Relaxed crystal structures

CaCuO2 (P4/mmm), relaxed in r2SCAN+U:
{"group": "P4/mmm", "cell": {"a": 3.848, "c": 3.155}, "sites": [["Cu", "1a", 0, 0, 0], ["Ca", "1d", 0.5, 0.5, 0.5], ["O", "2f", 0, 0.5, 0]]}

Tm2CuO4 (I4/mmm), relaxed in r2SCAN+U:
{"group": "I4/mmm", "cell": {"a": 3.804, "c": 11.338}, "sites": [["Cu", "2a", 0, 0, 0], ["Tm", "4e", 0, 0, 0.3483], ["O", "4c", 0, 0.5, 0], ["O", "4d", 0, 0.5, 0.25]]}

CuCdO2 (P4/mmm), relaxed in r2SCAN+U:
{"group": "P4/mmm", "cell": {"a": 3.848, "c": 3.1}, "sites": [["Cu", "1a", 0, 0, 0], ["Cd", "1d", 0.5, 0.5, 0.5], ["O", "2f", 0, 0.5, 0]]}

CuFeO2 (Pna21), relaxed in r2SCAN+U:
{"group": "Pna2_1", "cell": {"a": 5.509, "b": 6.45, "c": 5.365}, "sites": [["Fe", "4a", 0.0869, 0.1228, 0], ["Cu", "4a", 0.4207, 0.1336, 0.5124], ["O", "4a", 0.4117, 0.1404, 0.8934], ["O", "4a", 0.0677, 0.1063, 0.35]]}

SrCuO2 (P4/mmm), relaxed in r2SCAN+U:
{"group": "P4/mmm", "cell": {"a": 3.923, "c": 3.433}, "sites": [["Cu", "1a", 0, 0, 0], ["Sr", "1d", 0.5, 0.5, 0.5], ["O", "2f", 0, 0.5, 0]]}

CaCuO2 (C2/m), relaxed in r2SCAN+U:
{"group": "C2/m", "cell": {"a": 6.308, "b": 2.993, "c": 6.029, "beta": 121.45}, "sites": [["Cu", "2a", 0, 0, 0], ["Ca", "2d", 0, 0.5, 0.5], ["O", "4i", 0.3137, 0, 0.7562]]}
